Relaxed structures: P-6m2 NbN(10-10) on C2/m Ga2O3(100)

2 cells of NbN(10-10) on 1 of Ga2O3(100), with [1-210] along [010]; the film is strained by +3.1% and +1.1% in the plane and −1.1% along its normal. The learned potential PET-MAD placed the film on the substrate, for up to three pairs of terminations. DFT then relaxed up to 6 Å on each side of the interface, with the rest of the substrate held and the rest of the film rigid, and the same atoms of each slab alone.

The strained slab of P-6m2 NbN(10-10) alone (10 N and 10 Nb atoms), relaxed in r2SCAN+rVV10:
20
Lattice="3.0397 0 0 0 5.807 0 0 0 24" pbc="T T F"
N 1.521 1.456 6.702
N 1.521 4.359 6.702
Nb 0.002 0.004 7.265
Nb 0.001 2.908 7.265
N 0.002 1.456 9.023
N 0.002 4.359 9.023
Nb 1.522 0.004 9.84
Nb 1.522 2.907 9.84
N 1.523 1.455 11.53
N 1.523 4.359 11.53
Nb 3.039 0.004 12.366
Nb 3.039 2.907 12.366
N 3.039 1.456 14.052
N 3.039 4.359 14.052
Nb 1.517 0.004 14.9
Nb 1.517 2.908 14.9
N 1.517 1.455 16.595
N 1.517 4.358 16.595
Nb 3.037 0.007 17.361
Nb 3.037 2.911 17.361
